Relaxed point defects in ZrCoSi (P-62m)

Each is one defect in a periodic cell, named by the atoms that it adds and removes. Nearby atoms may have rearranged, and its site needn't be the most stable one. Unless it was free, the lattice is the bulk crystal's, which may come from another functional.

One interstitial H atom (Co6HSi6Zr6, net moment 0.3 μB), relaxed in PBEsol with the lattice free:
19
Lattice="3.1373 5.4251 0 3.1296 -5.4207 0 0 0 -7.6593" pbc="T T T"
H 2.301 -3.907 -5.751
Si 3.167 -1.732 -5.751
Co 0.769 -1.253 -5.751
Co 4.793 0.031 -5.751
Co 0.782 1.329 -5.751
Si 3.122 1.856 -5.751
Zr 1.818 -3.07 -3.83
Zr 4.952 -2.26 -3.823
Si 0.036 0.016 -3.812
Zr 2.687 0.046 -3.823
Si 3.151 -1.767 -1.922
Co 0.77 -1.255 -1.922
Co 4.802 0.04 -1.922
Co 0.77 1.325 -1.922
Si 3.16 1.852 -1.922
Zr 1.818 -3.07 -0.014
Zr 4.952 -2.26 -0.021
Si 0.036 0.016 -0.031
Zr 2.687 0.046 -0.021
